Relaxed structures: Cu4MnSi2S7

One point defect at a time was put into Cu4MnSi2S7: S vacancy (site 2 of 4); S vacancy (site 4 of 4). The perfect cell has 28 atoms. Its lattice was held, and the atoms relaxed.

Cu4MnSi2S7 (P1), spin-polarized, relaxed in r2SCAN:
28
Lattice="5.7609 -2.6623 -0.0322 4.4331 2.6623 8.158 -5.7609 -7.987 0.0322" pbc="T T T"
Mn 0 -10.568 0
Mn 0 -5.243 0
S -1.819 -9.186 0.769
S -1.819 -3.861 0.769
Cu 2.217 -7.997 1.152
Cu 2.217 -2.672 1.152
S 0.441 -6.727 1.848
S 0.441 -1.403 1.848
Si 4.489 -5.218 2.342
Si -1.272 -7.88 2.374
S -2.948 -6.713 2.905
S 2.813 -4.051 2.873
Cu 6.798 -2.674 3.53
Cu 1.037 -5.337 3.562
S -0.663 -3.848 4.095
S 5.097 -1.186 4.063
Cu -2.364 -5.335 4.628
Cu 3.397 -2.673 4.595
S 1.62 -6.713 5.286
S 1.62 -1.388 5.286
Si -0.056 -2.556 5.816
Si 5.705 0.107 5.784
S 3.991 -4.065 6.309
S 3.991 1.26 6.309
Cu 2.216 -5.334 7.006
Cu 2.216 -0.01 7.006
S 0.491 -3.861 7.422
S 6.252 -1.199 7.389

Cu4MnSi2S7 (P1), spin-polarized, relaxed in PBEsol:
28
Lattice="5.7211 -2.627 -0.0215 4.4172 2.627 8.0988 -5.7211 -7.881 0.0215" pbc="T T T"
Mn 0 -10.422 0
Mn 0 -5.168 0
S -1.802 -9.092 0.737
S -1.802 -3.838 0.737
Cu 2.198 -7.894 1.139
Cu 2.198 -2.64 1.139
S 0.459 -6.613 1.809
S 0.459 -1.359 1.809
Si -1.257 -7.775 2.343
Si 4.465 -5.148 2.321
S -2.939 -6.607 2.884
S 2.782 -3.98 2.863
Cu 1.031 -5.268 3.527
Cu 6.753 -2.641 3.505
S 5.07 -1.191 4.038
S -0.651 -3.818 4.06
Cu -2.334 -5.267 4.593
Cu 3.387 -2.64 4.572
S 1.635 -6.608 5.237
S 1.635 -1.354 5.237
Si 5.674 -5.148 5.756
Si 5.674 0.106 5.756
S 3.958 -3.986 6.289
S 3.958 1.268 6.289
Cu 2.219 -5.267 6.96
Cu 2.219 -0.013 6.96
S 0.497 -3.838 7.383
S 6.219 -1.211 7.362

Cu4MnSi2S7 (P1), spin-polarized, relaxed in r2SCAN+rVV10:
28
Lattice="5.7363 -2.6515 -0.0367 4.4076 2.6515 8.1279 -5.7363 -7.9545 0.0367" pbc="T T T"
Mn 0 -10.522 0
Mn 0 -5.219 0
S -1.816 -9.154 0.766
S -1.816 -3.851 0.766
Cu 2.201 -7.967 1.145
Cu 2.201 -2.664 1.145
S 0.441 -6.697 1.841
S 0.441 -1.394 1.841
Si 4.466 -5.197 2.33
Si -1.27 -7.849 2.367
S -2.943 -6.683 2.9
S 2.793 -4.031 2.863
Cu 6.764 -2.661 3.515
Cu 1.027 -5.312 3.552
S 5.072 -1.185 4.045
S -0.664 -3.837 4.082
Cu -2.356 -5.311 4.613
Cu 3.381 -2.66 4.576
S 1.615 -6.683 5.265
S 1.615 -1.38 5.265
Si -0.058 -2.545 5.798
Si 5.678 0.106 5.761
S 3.967 -4.045 6.286
S 3.967 1.258 6.286
Cu 2.206 -5.315 6.984
Cu 2.206 -0.012 6.984
S 0.487 -3.851 7.399
S 6.224 -1.199 7.362

Cu4MnSi2S7 (P1), spin-polarized, relaxed in HSE06:
28
Lattice="5.8004 -2.696 -0.038 4.4554 2.696 8.1967 -5.8004 -8.0881 0.038" pbc="T T T"
Mn 0 -10.706 0
Mn 0 -5.314 0
S -1.817 -9.288 0.798
S -1.817 -3.896 0.798
Cu 2.238 -8.093 1.157
Cu 2.238 -2.701 1.157
S 0.426 -6.825 1.866
S 0.426 -1.433 1.866
Si -1.279 -7.977 2.394
Si 4.522 -5.281 2.356
S -2.955 -6.819 2.911
S 2.846 -4.122 2.873
Cu 1.047 -5.408 3.591
Cu 6.848 -2.712 3.553
S -0.672 -3.862 4.117
S 5.128 -1.166 4.079
Cu -2.392 -5.408 4.644
Cu 3.409 -2.712 4.606
S 1.61 -6.819 5.324
S 1.61 -1.427 5.324
Si 5.734 -5.281 5.803
Si 5.734 0.111 5.803
S 4.029 -4.129 6.33
S 4.029 1.263 6.33
Cu 2.217 -5.397 7.04
Cu 2.217 -0.005 7.04
S 0.472 -3.896 7.437
S 6.273 -1.2 7.399

A neutral S vacancy (site 2 of 4) in Cu4MnSi2S7 (P1), 28-atom cell, spin-polarized, relaxed in r2SCAN:
27
Lattice="5.7609 -2.6623 -0.0322 4.4331 2.6623 8.158 -5.7609 -7.987 0.0322" pbc="T T T"
Mn -0.079 -10.535 0.033
Mn 0.232 -5.381 0.266
S -1.66 -3.873 0.74
S -1.735 -9 0.84
Cu -3.213 -5.433 1.101
Cu 2.319 -2.516 1.289
S 0.394 -1.342 1.905
Si -1.021 -7.604 2.439
Si 4.471 -5.222 2.379
S 2.628 -4.249 2.812
S -2.914 -6.666 2.944
Cu 0.849 -6.177 2.864
Cu 6.797 -2.596 3.579
S -0.687 -3.808 4.125
S 5.034 -1.174 4.081
Cu 3.254 -2.78 4.536
Cu 3.346 -7.923 4.637
S 1.487 -6.663 5.158
S 1.602 -1.369 5.306
Si 5.661 -5.172 5.792
Si 5.652 0.088 5.798
S 3.958 1.288 6.332
S 3.996 -3.971 6.391
Cu 2.172 -5.307 6.957
Cu 7.923 -2.634 7
S 0.431 -3.83 7.443
S 6.274 -1.105 7.482

A neutral S vacancy (site 2 of 4) in Cu4MnSi2S7 (P1), 28-atom cell, spin-polarized, relaxed in PBEsol:
27
Lattice="5.7211 -2.627 -0.0215 4.4172 2.627 8.0988 -5.7211 -7.881 0.0215" pbc="T T T"
Mn -0.076 -10.391 0.03
Mn 0.235 -5.359 0.273
S -1.628 -3.872 0.718
S -1.727 -8.902 0.8
Cu -3.343 -5.242 1.143
Cu 2.307 -2.504 1.263
S 0.429 -1.306 1.862
Si -0.982 -7.485 2.382
Si 4.467 -5.162 2.355
Cu 0.92 -6.071 2.827
S 2.612 -4.191 2.802
S -2.894 -6.557 2.905
Cu 6.761 -2.56 3.549
S 5 -1.179 4.033
S -0.646 -3.798 4.083
Cu 3.261 -2.734 4.498
Cu 3.337 -7.816 4.609
S 1.495 -6.56 5.114
S 1.618 -1.337 5.256
Si 5.628 -5.107 5.762
Si 5.613 0.075 5.766
S 3.92 1.287 6.309
S 3.956 -3.899 6.356
Cu 2.154 -5.228 6.907
Cu 7.884 -2.62 6.98
S 0.435 -3.777 7.431
S 6.227 -1.134 7.462

A neutral S vacancy (site 2 of 4) in Cu4MnSi2S7 (P1), 28-atom cell, spin-polarized, relaxed in r2SCAN+rVV10:
27
Lattice="5.7363 -2.6515 -0.0367 4.4076 2.6515 8.1279 -5.7363 -7.9545 0.0367" pbc="T T T"
Mn -0.078 -10.491 0.031
Mn 0.256 -5.392 0.276
S -1.644 -3.882 0.741
S -1.736 -8.963 0.831
Cu -3.3 -5.336 1.137
Cu 2.309 -2.51 1.289
S 0.397 -1.334 1.898
Si -1.011 -7.573 2.421
Si 4.458 -5.211 2.364
Cu 0.885 -6.169 2.832
S 2.609 -4.247 2.798
S -2.903 -6.628 2.93
Cu 6.77 -2.578 3.563
S -0.672 -3.806 4.111
S 5.006 -1.173 4.056
Cu 3.239 -2.764 4.5
Cu 3.328 -7.886 4.622
S 1.476 -6.628 5.138
S 1.596 -1.361 5.286
Si 5.631 -5.151 5.768
Si 5.623 0.084 5.776
S 3.931 1.281 6.31
S 3.968 -3.948 6.36
Cu 2.151 -5.278 6.929
Cu 7.888 -2.638 6.985
S 0.423 -3.801 7.435
S 6.246 -1.106 7.459

A neutral S vacancy (site 2 of 4) in Cu4MnSi2S7 (P1), 28-atom cell, spin-polarized, relaxed in HSE06:
27
Lattice="5.8004 -2.696 -0.038 4.4554 2.696 8.1967 -5.8004 -8.0881 0.038" pbc="T T T"
Mn -0.084 -10.666 0.041
Mn 0.225 -5.373 0.208
S -1.676 -3.909 0.764
S -1.727 -9.099 0.889
Cu -3.15 -5.587 1.061
Cu 2.325 -2.526 1.312
S 0.35 -1.37 1.931
Si 4.481 -5.29 2.393
Si -1.029 -7.695 2.475
S 2.628 -4.338 2.796
Cu 0.838 -6.212 2.95
S -2.922 -6.772 2.957
Cu 6.838 -2.628 3.6
S -0.711 -3.821 4.148
S 5.069 -1.141 4.108
Cu 3.207 -2.881 4.559
Cu 3.359 -8.038 4.653
S 1.493 -6.757 5.203
S 1.593 -1.411 5.337
Si 5.696 -5.237 5.808
Si 5.694 0.105 5.812
S 4.045 -4.037 6.421
S 4.007 1.294 6.361
Cu 2.195 -5.381 7.008
Cu 7.978 -2.663 7.007
S 0.414 -3.885 7.437
S 6.323 -1.09 7.485

A neutral S vacancy (site 4 of 4) in Cu4MnSi2S7 (P1), 28-atom cell, spin-polarized, relaxed in r2SCAN:
27
Lattice="5.7609 -2.6623 -0.0322 4.4331 2.6623 8.158 -5.7609 -7.987 0.0322" pbc="T T T"
Mn -0.06 -10.511 0.007
S -1.909 -9.153 0.735
S -1.783 -3.834 0.735
Cu 2.218 -7.976 1.081
Cu 2.173 -2.756 1.25
S 0.398 -1.362 1.853
S 0.482 -6.706 1.973
Si 4.455 -5.193 2.35
Si -1.279 -7.899 2.373
S -2.963 -6.687 2.876
S 2.709 -4.179 2.993
Cu 6.734 -2.607 3.537
Cu 1.303 -6.104 4.123
S -0.632 -3.788 4.078
S 5.079 -1.105 4.101
Cu -2.121 -5.372 4.501
Cu 3.392 -2.652 4.64
S 1.572 -1.338 5.299
Si 5.93 0.5 5.691
Si 5.652 -5.177 5.784
S 3.999 1.34 6.29
S 3.89 -4.125 6.382
Cu 1.866 -5.632 6.506
Cu 7.953 -2.579 6.973
S 6.31 -0.999 7.29
S 0.492 -3.89 7.359
Mn 4.566 -2.512 8.153

A neutral S vacancy (site 4 of 4) in Cu4MnSi2S7 (P1), 28-atom cell, spin-polarized, relaxed in PBEsol:
27
Lattice="5.7211 -2.627 -0.0215 4.4172 2.627 8.0988 -5.7211 -7.881 0.0215" pbc="T T T"
S -1.903 -9.043 0.725
S -1.769 -3.827 0.691
Cu 2.199 -7.923 1.069
Cu 2.166 -2.744 1.219
S 0.419 -1.353 1.815
S 0.499 -6.586 1.905
Si 4.449 -5.174 2.342
Si -1.284 -7.746 2.364
S -2.951 -6.515 2.938
S 2.707 -4.107 2.983
Cu 6.715 -2.59 3.493
Cu 1.323 -5.891 3.986
S -0.683 -3.85 4.08
S 5.078 -1.102 4.073
Cu 3.419 -2.635 4.634
Cu 3.092 -7.615 4.751
S 1.609 -1.333 5.24
Si 0.264 -7.396 5.615
Si 5.658 -5.166 5.746
S 4.015 1.362 6.213
Cu 2.003 -5.647 6.402
S 3.894 -4.091 6.352
Cu 2.249 0.086 6.94
S 6.292 -1.019 7.233
S 0.55 -3.934 7.307
Mn 4.34 -7.748 8.089
Mn 4.553 -2.477 8.064

A neutral S vacancy (site 4 of 4) in Cu4MnSi2S7 (P1), 28-atom cell, spin-polarized, relaxed in r2SCAN+rVV10:
27
Lattice="5.7363 -2.6515 -0.0367 4.4076 2.6515 8.1279 -5.7363 -7.9545 0.0367" pbc="T T T"
Mn -0.061 -10.458 0.007
S -1.915 -9.114 0.734
S -1.781 -3.827 0.729
Cu 2.196 -7.949 1.068
Cu 2.157 -2.756 1.247
S 0.396 -1.357 1.844
S 0.477 -6.668 1.963
Si 4.436 -5.181 2.339
Si -1.285 -7.854 2.368
S -2.968 -6.644 2.88
S 2.69 -4.167 2.989
Cu 6.697 -2.596 3.52
Cu 1.333 -6.077 4.095
S -0.629 -3.791 4.065
S 5.052 -1.097 4.086
Cu -2.208 -5.293 4.526
Cu 3.383 -2.644 4.626
S 1.57 -1.331 5.277
Si 5.916 0.503 5.661
Si 5.632 -5.165 5.758
S 3.984 1.343 6.263
S 3.868 -4.118 6.362
Cu 1.88 -5.641 6.473
Cu 7.928 -2.569 6.943
S 0.502 -3.891 7.332
S 6.284 -0.998 7.257
Mn 4.544 -2.5 8.117
